Relaxed crystal structures

BiMoO4 (Cmcm), relaxed in r2SCAN:
{"group": "Cmcm", "cell": {"a": 3.85, "b": 15.092, "c": 5.593}, "sites": [["Bi", "4c", 0, 0.308, 0.25], ["Mo", "4c", 0, 0.0823, 0.25], ["O", "4a", 0, 0, 0], ["O", "4c", 0, 0.5872, 0.25], ["O", "8f", 0, 0.1872, 0.0162]]}

BiMoO4 (Pnna), relaxed in r2SCAN:
{"group": "Pnna", "cell": {"a": 5.579, "b": 11.858, "c": 4.909}, "sites": [["Bi", "4c", 0.25, 0.5, 0.7768], ["Mo", "4d", 0.3806, 0.25, 0.25], ["O", "8e", 0.1446, 0.297, 0.5024], ["O", "8e", 0.4128, 0.4036, 0.0926]]}

BiMoO4 (P21/c), relaxed in r2SCAN:
{"group": "P2_1/n", "cell": {"a": 5.712, "b": 11.676, "c": 4.98, "beta": 94.17}, "sites": [["Bi", "4e", 0.2382, 0.5158, 0.7812], ["Mo", "4e", 0.3511, 0.26, 0.2655], ["O", "4e", 0.1419, 0.3103, 0.4732], ["O", "4e", 0.1481, 0.1961, 0.9685], ["O", "4e", 0.423, 0.3996, 0.0677], ["O", "4e", 0.4075, 0.0999, 0.3927]]}

Bi3TiNbO9 (P21), relaxed in r2SCAN:
{"group": "P2_1", "cell": {"a": 5.398, "b": 5.459, "c": 12.936, "beta": 101.56}, "sites": [["Bi", "2a", 0.0239, -0.0077, 0.1], ["Bi", "2a", 0.2587, 1, 0.4989], ["Bi", "2a", 0.43, 0.9779, 0.8978], ["Ti", "2a", 0.333, 0.5506, 0.6745], ["Nb", "2a", 0.1662, 0.5527, 0.3247], ["O", "2a", 0.0331, 0.5564, 0.1819], ["O", "2a", 0.0304, 0.7925, 0.6309], ["O", "2a", 0.0959, 0.2942, 0.6327], ["O", "2a", 0.2386, 0.7611, -0.0006], ["O", "2a", 0.2602, 0.2611, -0.0001], ["O", "2a", 0.3257, 0.5961, 0.4998], ["O", "2a", 0.3404, 0.5723, 0.8134], ["O", "2a", 0.3676, 0.8733, 0.33], ["O", "2a", 0.4708, 0.3715, 0.3302]]}
